Relaxed structures from a DFT study of Ru on Ta's site at the 1/2⟨111⟩ edge dislocation in Ta (Im-3m)

They can include metastable forms and reference structures, such as a clean host or a free molecule. Learned potentials proposed many of the starting structures, and made any amorphous part.

The defect in the dipole's cell (RuTa413), relaxed in PBEsol with the first 232 atoms held:
414
Lattice="32.7401 0 0 0.522 27.8847 -2.6796 0 0 8.0389" pbc="T T T"
Ta 25.494 17.116 -1.394
Ta 26.711 21.93 -1.378
Ta 26.803 26.438 -1.357
Ta 23.833 26.528 -1.364
Ta 3.021 26.77 -1.357
Ta 28.187 17.083 -1.33
Ta 30.885 17.22 -1.304
Ta 0.838 17.426 -1.303
Ta 29.965 21.97 -1.281
Ta 33.022 22.151 -1.322
Ta 29.767 26.477 -1.339
Ta 32.755 26.607 -1.344
Ta 24.707 19.549 -0.19
Ta 6.184 5.792 -0.051
Ta 9.29 5.956 -0.074
Ta 5.526 10.532 -0.064
Ta 27.271 0.84 -0.009
Ta 24.329 0.877 -0.025
Ta 30.217 0.892 0.003
Ta 0.45 1.016 0.001
Ta 21.366 0.99 -0.026
Ta 3.452 1.175 -0.011
Ta 24.4 5.441 -0.013
Ta 27.278 5.415 -0.011
Ta 30.16 5.448 -0.01
Ta 0.31 5.53 -0.017
Ta 21.514 5.519 -0.007
Ta 3.221 5.647 -0.031
Ta 18.609 5.633 0.006
Ta 15.654 5.775 0.022
Ta 24.496 10.09 -0.008
Ta 27.282 10.057 -0.012
Ta 30.071 10.093 -0.016
Ta 21.73 10.191 0.004
Ta 32.836 10.195 -0.029
Ta 2.827 10.346 -0.049
Ta 18.999 10.337 0.022
Ta 27.287 14.749 -0.013
Ta 24.538 14.805 -0.042
Ta 30.036 14.803 0.017
Ta 32.749 14.962 0.012
Ta 27.296 19.495 -0.019
Ta 25.784 24.198 -0.024
Ta 28.8 24.193 -0.001
Ta 31.823 24.31 0.005
Ta 2.1 24.481 -0.013
Ta 12.561 5.95 0.053
Ta 32.509 19.768 0.077
Ta 29.882 19.544 0.167
Ta 7.46 8.271 1.176
Ta 10.058 8.4 1.231
Ta 26.304 3.124 1.326
Ta 29.222 3.143 1.336
Ta 23.382 3.18 1.318
Ta 32.152 3.226 1.341
Ta 20.44 3.291 1.316
Ta 2.375 3.358 1.334
Ta 17.459 3.445 1.331
Ta 5.379 3.523 1.317
Ta 14.437 3.62 1.349
Ta 8.407 3.675 1.308
Ta 11.422 3.705 1.332
Ta 26.337 7.727 1.329
Ta 29.168 7.74 1.324
Ta 23.509 7.775 1.338
Ta 31.992 7.807 1.313
Ta 2.052 7.918 1.29
Ta 4.8 8.064 1.252
Ta 26.363 12.407 1.323
Ta 29.122 12.422 1.332
Ta 23.611 12.481 1.321
Ta 31.87 12.525 1.331
Ta 1.853 12.686 1.319
Ta 26.391 17.084 1.301
Ta 24.613 21.978 1.26
Ta 27.791 26.436 1.332
Ta 24.826 26.488 1.315
Ta 30.761 26.514 1.341
Ta 1.018 26.662 1.331
Ta 20.7 7.869 1.353
Ta 17.931 8 1.388
Ta 15.235 8.176 1.435
Ta 29.084 17.113 1.366
Ta 31.781 17.29 1.379
Ta 1.737 17.488 1.371
Ta 27.856 21.93 1.352
Ta 31.011 22.037 1.38
Ta 1.268 22.199 1.351
Ta 12.629 8.385 1.503
Ta 25.575 19.501 2.494
Ta 4.202 5.692 2.644
Ta 7.202 5.856 2.614
Ta 10.363 5.958 2.646
Ta 1.011 10.242 2.645
Ta 3.728 10.404 2.624
Ta 6.424 10.602 2.617
Ta 25.45 14.774 2.645
Ta 23.775 24.265 2.647
Ta 28.251 0.848 2.677
Ta 22.357 0.944 2.652
Ta 25.311 0.855 2.658
Ta 31.204 0.927 2.684
Ta 1.449 1.067 2.677
Ta 4.454 1.229 2.664
Ta 25.359 5.426 2.667
Ta 28.238 5.42 2.67
Ta 22.477 5.488 2.669
Ta 31.122 5.47 2.668
Ta 1.277 5.566 2.659
Ta 19.581 5.592 2.681
Ta 16.645 5.724 2.694
Ta 13.601 5.907 2.734
Ta 25.423 10.071 2.669
Ta 28.213 10.061 2.667
Ta 30.996 10.12 2.661
Ta 22.649 10.151 2.679
Ta 19.905 10.285 2.695
Ta 28.207 14.755 2.678
Ta 30.944 14.846 2.698
Ta 0.909 15.026 2.688
Ta 0.666 19.828 2.743
Ta 26.79 24.183 2.664
Ta 29.805 24.215 2.688
Ta 32.833 24.369 2.678
Ta 28.145 19.488 2.77
Ta 30.743 19.623 2.818
Ta 8.321 8.349 3.827
Ta 5.696 8.124 3.917
Ta 25.653 21.937 3.944
Ta 27.276 3.122 4.009
Ta 21.424 3.248 3.995
Ta 24.357 3.154 4
Ta 30.196 3.165 4.017
Ta 0.395 3.265 4.02
Ta 3.371 3.411 4.008
Ta 18.457 3.39 4.005
Ta 6.389 3.582 3.99
Ta 15.448 3.561 4.022
Ta 9.412 3.696 3.997
Ta 12.428 3.689 4.02
Ta 27.281 7.724 4.008
Ta 0.189 7.84 3.988
Ta 21.633 7.833 4.026
Ta 24.45 7.754 4.015
Ta 30.111 7.757 4.001
Ta 2.975 7.963 3.957
Ta 10.906 8.393 4.021
Ta 24.526 12.447 4
Ta 27.283 12.402 4.006
Ta 30.04 12.447 4.013
Ta 21.789 12.573 4.006
Ta 32.78 12.575 4.008
Ta 2.755 12.745 3.994
Ta 27.288 17.072 4.005
Ta 24.593 17.164 3.961
Ta 32.027 22.1 4.046
Ta 28.777 26.449 4.018
Ta 25.816 26.456 3.996
Ta 22.84 26.574 3.997
Ta 31.755 26.557 4.019
Ta 2.019 26.716 4.007
Ta 18.849 7.953 4.055
Ta 16.126 8.109 4.093
Ta 29.986 17.161 4.052
Ta 32.679 17.36 4.059
Ta 28.924 21.933 4.071
Ta 13.497 8.335 4.184
Ta 26.445 19.487 5.234
Ta 26.291 0.843 5.343
Ta 23.344 0.906 5.332
Ta 20.37 1.039 5.337
Ta 26.318 5.417 5.347
Ta 29.198 5.43 5.35
Ta 23.439 5.462 5.347
Ta 32.085 5.498 5.346
Ta 2.246 5.605 5.333
Ta 5.189 5.74 5.317
Ta 8.249 5.922 5.276
Ta 26.352 10.06 5.348
Ta 29.143 10.073 5.346
Ta 31.918 10.155 5.336
Ta 1.921 10.292 5.318
Ta 4.627 10.466 5.299
Ta 23.631 14.848 5.316
Ta 26.367 14.756 5.335
Ta 24.78 24.224 5.327
Ta 29.233 0.866 5.36
Ta 32.195 0.968 5.363
Ta 2.45 1.121 5.352
Ta 20.549 5.554 5.356
Ta 17.63 5.677 5.368
Ta 14.644 5.837 5.394
Ta 11.507 5.959 5.377
Ta 23.571 10.117 5.355
Ta 20.815 10.236 5.369
Ta 29.124 14.773 5.369
Ta 31.848 14.901 5.376
Ta 1.809 15.088 5.364
Ta 27.793 24.181 5.35
Ta 30.811 24.254 5.37
Ta 1.099 24.425 5.352
Ta 29.014 19.499 5.517
Ta 31.619 19.701 5.46
Ta 9.189 8.391 6.52
Ta 3.892 8.011 6.624
Ta 6.586 8.191 6.572
Ta 25.331 3.135 6.682
Ta 28.249 3.129 6.692
Ta 22.405 3.211 6.675
Ta 31.172 3.193 6.699
Ta 1.382 3.31 6.697
Ta 19.451 3.338 6.679
Ta 4.373 3.466 6.682
Ta 16.456 3.501 6.696
Ta 7.401 3.637 6.664
Ta 10.419 3.708 6.684
Ta 13.432 3.663 6.708
Ta 25.393 7.737 6.691
Ta 28.225 7.728 6.686
Ta 22.569 7.802 6.701
Ta 31.052 7.78 6.677
Ta 1.123 7.877 6.66
Ta 19.771 7.909 6.722
Ta 25.444 12.422 6.681
Ta 28.203 12.407 6.689
Ta 22.698 12.524 6.682
Ta 30.956 12.482 6.692
Ta 0.948 12.629 6.683
Ta 3.656 12.804 6.67
Ta 17.023 8.051 6.76
Ta 14.357 8.252 6.83
Ta 11.758 8.401 6.805
Ta 22.8 17.295 -1.402
Ta 20.105 17.492 -1.395
Ta 17.384 17.657 -1.382
Ta 11.876 17.872 -1.373
Ta 23.566 22.047 -1.4
Ta 20.574 22.209 -1.375
Ta 17.652 22.328 -1.366
Ta 9.029 22.447 -1.353
Ta 11.909 22.417 -1.376
Ta 20.838 26.682 -1.353
Ta 6.019 26.92 -1.369
Ta 8.981 27.018 -1.367
Ta 3.548 17.6 -1.321
Ta 6.296 17.74 -1.337
Ta 9.08 17.823 -1.347
Ta 14.646 17.757 -1.35
Ta 3.227 22.285 -1.336
Ta 6.133 22.388 -1.348
Ta 14.779 22.432 -1.342
Ta 17.84 26.845 -1.34
Ta 11.92 27.035 -1.347
Ta 14.864 26.972 -1.335
Ta 8.221 10.732 -0.057
Ta 22.076 19.776 -0.1
Ta 19.352 19.934 -0.066
Ta 13.737 20.131 -0.065
Ta 18.371 1.147 -0.014
Ta 6.457 1.333 -0.025
Ta 15.369 1.308 -0.001
Ta 9.436 1.437 -0.023
Ta 12.394 1.426 -0.001
Ta 16.3 10.522 0.037
Ta 13.612 10.725 0.035
Ta 10.918 10.82 -0.008
Ta 21.824 14.966 -0.038
Ta 2.712 15.147 0.001
Ta 19.125 15.147 -0.025
Ta 5.428 15.32 -0.011
Ta 16.416 15.315 -0.008
Ta 8.17 15.445 -0.018
Ta 10.928 15.506 -0.014
Ta 13.678 15.451 -0.004
Ta 2.494 19.928 0.039
Ta 5.287 20.05 0.012
Ta 8.11 20.131 -0.003
Ta 16.563 20.051 -0.049
Ta 10.923 20.162 0.021
Ta 22.761 24.322 -0.027
Ta 19.75 24.495 -0.008
Ta 5.08 24.623 -0.025
Ta 16.783 24.639 0.005
Ta 8.021 24.72 -0.024
Ta 10.944 24.745 -0.019
Ta 13.847 24.72 -0.005
Ta 20.882 12.627 1.331
Ta 18.176 12.8 1.345
Ta 4.557 12.867 1.307
Ta 7.264 13.047 1.298
Ta 10.002 13.137 1.316
Ta 23.694 17.225 1.28
Ta 21.002 17.431 1.281
Ta 18.293 17.605 1.297
Ta 15.55 17.745 1.314
Ta 7.219 17.773 1.34
Ta 10.003 17.835 1.331
Ta 12.785 17.831 1.327
Ta 21.559 22.16 1.301
Ta 4.199 22.323 1.338
Ta 18.616 22.291 1.312
Ta 7.099 22.416 1.331
Ta 12.85 22.442 1.329
Ta 15.718 22.39 1.325
Ta 9.984 22.461 1.327
Ta 21.838 26.625 1.323
Ta 4.025 26.823 1.318
Ta 18.835 26.788 1.336
Ta 15.851 26.938 1.348
Ta 7.011 26.96 1.311
Ta 9.961 27.037 1.315
Ta 12.899 27.023 1.338
Ta 15.477 12.986 1.359
Ta 12.756 13.124 1.351
Ta 4.46 17.651 1.352
Ta 9.123 10.779 2.629
Ta 22.725 14.903 2.638
Ta 20.023 15.091 2.65
Ta 22.968 19.71 2.558
Ta 20.267 19.886 2.604
Ta 17.493 20.015 2.643
Ta 14.702 20.109 2.627
Ta 19.371 1.093 2.662
Ta 16.369 1.256 2.674
Ta 7.451 1.375 2.654
Ta 10.421 1.45 2.664
Ta 13.384 1.395 2.68
Ta 17.198 10.457 2.713
Ta 14.509 10.663 2.716
Ta 11.816 10.806 2.696
Ta 3.615 15.207 2.677
Ta 17.318 15.262 2.666
Ta 6.337 15.367 2.665
Ta 14.591 15.425 2.678
Ta 9.083 15.468 2.662
Ta 11.845 15.493 2.672
Ta 3.418 19.972 2.707
Ta 6.221 20.084 2.69
Ta 9.052 20.148 2.691
Ta 11.892 20.158 2.714
Ta 20.747 24.438 2.665
Ta 3.099 24.532 2.662
Ta 17.762 24.591 2.682
Ta 6.061 24.663 2.654
Ta 8.989 24.747 2.656
Ta 11.911 24.75 2.669
Ta 14.816 24.687 2.683
Ta 19.077 12.742 4.021
Ta 5.456 12.931 3.983
Ta 16.376 12.926 4.035
Ta 8.171 13.087 3.979
Ta 10.921 13.147 4.008
Ta 13.666 13.092 4.037
Ta 21.901 17.365 3.958
Ta 2.64 17.547 4.045
Ta 19.201 17.553 3.971
Ta 5.374 17.696 4.027
Ta 16.46 17.703 3.99
Ta 8.144 17.802 4.02
Ta 10.916 17.82 4
Ta 13.692 17.84 4.025
Ta 22.553 22.109 3.972
Ta 2.251 22.243 4.028
Ta 19.59 22.249 3.988
Ta 5.165 22.36 4.014
Ta 8.057 22.437 4.012
Ta 13.788 22.394 4.033
Ta 16.674 22.356 4.002
Ta 10.92 22.481 3.998
Ta 19.836 26.734 4.011
Ta 5.022 26.874 3.994
Ta 16.841 26.891 4.025
Ta 7.995 26.998 3.992
Ta 10.941 27.04 4.004
Ta 13.88 27 4.021
Ta 23.843 19.632 5.202
Ta 17.371 1.202 5.35
Ta 5.457 1.283 5.338
Ta 8.446 1.411 5.333
Ta 7.321 10.673 5.3
Ta 10.021 10.809 5.326
Ta 20.924 15.029 5.325
Ta 18.221 15.208 5.338
Ta 7.255 15.413 5.344
Ta 10.009 15.49 5.348
Ta 21.176 19.835 5.272
Ta 18.415 19.976 5.309
Ru 12.814 20.147 5.345
Ta 15.58 20.081 5.326
Ta 21.752 24.383 5.338
Ta 4.092 24.58 5.339
Ta 7.045 24.693 5.336
Ta 9.971 24.749 5.344
Ta 11.408 1.446 5.354
Ta 14.377 1.355 5.36
Ta 18.096 10.395 5.388
Ta 15.403 10.592 5.397
Ta 12.712 10.775 5.39
Ta 4.52 15.264 5.353
Ta 15.504 15.37 5.351
Ta 12.763 15.484 5.354
Ta 1.577 19.88 5.411
Ta 4.351 20.014 5.377
Ta 7.176 20.111 5.362
Ta 10.04 20.156 5.357
Ta 18.751 24.543 5.356
Ta 12.878 24.73 5.352
Ta 15.793 24.664 5.358
Ta 19.98 12.683 6.694
Ta 17.278 12.859 6.708
Ta 6.359 12.994 6.659
Ta 14.574 13.045 6.719
Ta 9.086 13.121 6.664
Ta 11.84 13.143 6.699

The defect in the perfect supercell (RuTa215), relaxed in PBEsol with the first 40 atoms held:
216
Lattice="22.7373 0 0 11.3687 20.8855 4.0194 0 0 8.0389" pbc="T T T"
Ta 14.211 0 0
Ta 15.158 0 2.68
Ta 15.158 9.283 2.68
Ta 9.474 13.924 2.68
Ta 12.316 13.924 2.68
Ta 15.158 13.924 2.68
Ta 18 13.924 2.68
Ta 14.211 2.321 4.019
Ta 14.211 6.962 4.019
Ta 14.211 11.603 4.019
Ta 22.737 16.244 4.019
Ta 25.58 16.244 4.019
Ta 28.422 16.244 4.019
Ta 13.263 0 5.359
Ta 13.263 9.283 5.359
Ta 10.421 13.924 5.359
Ta 13.263 13.924 5.359
Ta 16.106 13.924 5.359
Ta 18.948 13.924 5.359
Ta 24.632 18.565 5.359
Ta 27.474 18.565 5.359
Ta 12.316 11.603 6.699
Ta 15.158 11.603 6.699
Ta 20.843 16.244 6.699
Ta 23.685 16.244 6.699
Ta 26.527 16.244 6.699
Ta 29.369 16.244 6.699
Ta 14.211 9.283 8.039
Ta 11.369 13.924 8.039
Ta 14.211 13.924 8.039
Ta 17.053 13.924 8.039
Ta 25.58 18.565 8.039
Ta 13.263 11.603 9.379
Ta 16.106 11.603 9.379
Ta 21.79 16.244 9.379
Ta 24.632 16.244 9.379
Ta 27.474 16.244 9.379
Ta 30.316 16.244 9.379
Ta 23.685 18.565 10.719
Ta 26.527 18.565 10.719
Ta 8.521 0.004 0
Ta 17.056 0.002 0.001
Ta 19.901 0.005 0.001
Ta 7.572 2.325 1.334
Ta 10.416 2.321 1.338
Ta 13.263 2.322 1.338
Ta 16.108 2.321 1.34
Ta 18.956 2.326 1.341
Ta 21.808 2.33 1.34
Ta 1.914 2.37 1.317
Ta 4.747 6.97 1.348
Ta 13.263 6.961 1.339
Ta 16.108 6.961 1.341
Ta 18.955 6.958 1.341
Ta 21.807 6.954 1.339
Ta 4.747 2.309 1.352
Ta 3.771 4.641 2.635
Ta 0.953 0.02 2.675
Ta 3.785 0.013 2.68
Ta 6.632 0 2.684
Ta 9.472 0 2.68
Ta 12.315 0.001 2.679
Ta 18.004 0.003 2.679
Ta 20.848 0.003 2.678
Ta 6.619 4.64 2.663
Ta 9.467 4.641 2.673
Ta 12.313 4.641 2.678
Ta 15.159 4.642 2.679
Ta 18.009 4.642 2.683
Ta 20.857 4.641 2.679
Ta 23.682 4.64 2.708
Ta 6.632 9.282 2.682
Ta 9.472 9.282 2.68
Ta 12.314 9.281 2.68
Ta 18.004 9.281 2.679
Ta 20.848 9.28 2.678
Ta 23.693 9.261 2.673
Ta 26.525 9.269 2.679
Ta 23.686 13.92 2.68
Ta 26.526 13.919 2.679
Ta 29.367 13.921 2.681
Ta 2.842 2.338 4.02
Ta 5.673 2.329 4.021
Ta 8.516 2.323 4.016
Ta 11.364 2.322 4.018
Ta 17.058 2.323 4.02
Ta 19.905 2.324 4.022
Ta 22.747 2.329 4.019
Ta 25.58 6.944 4.018
Ta 5.674 6.954 4.018
Ta 8.517 6.958 4.017
Ta 11.364 6.96 4.019
Ta 17.058 6.961 4.02
Ta 19.905 6.959 4.022
Ta 22.748 6.953 4.018
Ta 8.523 11.601 4.02
Ta 11.367 11.602 4.02
Ta 17.055 11.603 4.019
Ta 19.898 11.601 4.019
Ta 22.739 11.6 4.016
Ta 25.58 11.593 4.019
Ta 28.42 11.599 4.022
Ta 11.37 16.247 4.018
Ta 14.21 16.249 4.019
Ta 17.051 16.248 4.02
Ta 19.894 16.246 4.02
Ta 31.264 16.245 4.019
Ta 4.739 4.643 5.33
Ta 1.896 0.013 5.359
Ta 4.728 0.022 5.365
Ta 7.574 0.003 5.361
Ta 10.418 0.002 5.359
Ta 16.107 0.002 5.359
Ta 18.949 0.001 5.358
Ta 21.79 0 5.356
Ta 7.564 4.641 5.36
Ta 10.413 4.64 5.355
Ta 13.263 4.641 5.359
Ta 16.108 4.642 5.36
Ta 18.954 4.642 5.365
Ta 21.802 4.642 5.376
Ta 24.651 4.642 5.404
Ta 7.573 9.279 5.36
Ta 10.417 9.279 5.36
Ta 16.107 9.282 5.36
Ta 18.95 9.282 5.358
Ta 21.79 9.282 5.355
Ta 24.637 9.269 5.358
Ta 27.468 9.263 5.363
Ta 7.579 13.924 5.36
Ta 21.792 13.922 5.358
Ta 24.633 13.919 5.36
Ta 27.474 13.92 5.359
Ta 10.424 18.569 5.358
Ta 13.264 18.576 5.359
Ta 16.104 18.574 5.361
Ta 18.947 18.565 5.361
Ta 21.789 18.566 5.359
Ta 30.318 18.567 5.359
Ta 6.614 2.329 6.7
Ta 9.466 2.324 6.697
Ta 12.313 2.321 6.698
Ta 15.158 2.322 6.699
Ta 18.006 2.322 6.701
Ta 20.85 2.326 6.704
Ta 23.674 2.312 6.69
Ta 3.769 2.371 6.724
Ta 3.77 6.913 6.72
Ta 6.614 6.952 6.698
Ta 9.466 6.957 6.697
Ta 12.313 6.961 6.698
Ta 15.158 6.961 6.7
Ta 18.005 6.961 6.701
Ta 20.849 6.957 6.704
Ta 23.675 6.973 6.687
Ta 6.629 11.599 6.7
Ta 9.472 11.601 6.699
Ta 18.001 11.602 6.699
Ta 20.844 11.603 6.697
Ta 23.687 11.594 6.697
Ta 26.526 11.593 6.699
Ta 9.474 16.244 6.699
Ta 12.316 16.248 6.699
Ta 15.157 16.249 6.698
Ta 17.999 16.246 6.7
Ta 0.006 0.01 8.04
Ta 2.841 0.021 8.039
Ta 5.676 0.01 8.039
Ta 11.366 0.002 8.037
Ru 2.841 4.64 8.038
Ta 5.625 4.64 8.034
Ta 8.505 4.64 8.036
Ta 11.363 4.641 8.037
Ta 14.211 4.641 8.039
Ta 17.059 4.642 8.04
Ta 19.916 4.642 8.041
Ta 22.796 4.642 8.043
Ta 5.678 9.272 8.037
Ta 8.521 9.277 8.038
Ta 11.366 9.28 8.038
Ta 17.055 9.281 8.04
Ta 19.9 9.279 8.039
Ta 22.745 9.272 8.039
Ta 25.58 9.261 8.038
Ta 8.526 13.923 8.039
Ta 19.896 13.922 8.038
Ta 22.739 13.92 8.038
Ta 25.58 13.919 8.039
Ta 28.421 13.921 8.04
Ta 11.37 18.568 8.036
Ta 14.21 18.575 8.038
Ta 17.051 18.568 8.042
Ta 19.892 18.567 8.039
Ta 22.736 18.565 8.04
Ta 28.423 18.566 8.038
Ta 31.267 18.567 8.039
Ta 24.653 6.911 9.354
Ta 7.571 6.957 9.373
Ta 10.416 6.96 9.377
Ta 7.579 11.603 9.379
Ta 10.421 11.602 9.379
Ta 18.951 11.601 9.379
Ta 21.794 11.598 9.376
Ta 24.634 11.592 9.378
Ta 27.474 11.594 9.379
Ta 10.423 16.246 9.377
Ta 13.264 16.249 9.379
Ta 16.104 16.248 9.379
Ta 18.947 16.244 9.379
Ta 20.843 13.924 10.718
Ta 12.317 18.574 10.717
Ta 15.156 18.576 10.719
Ta 17.997 18.57 10.721
Ta 20.84 18.567 10.719
Ta 29.369 18.566 10.718
Ta 32.212 18.565 10.719
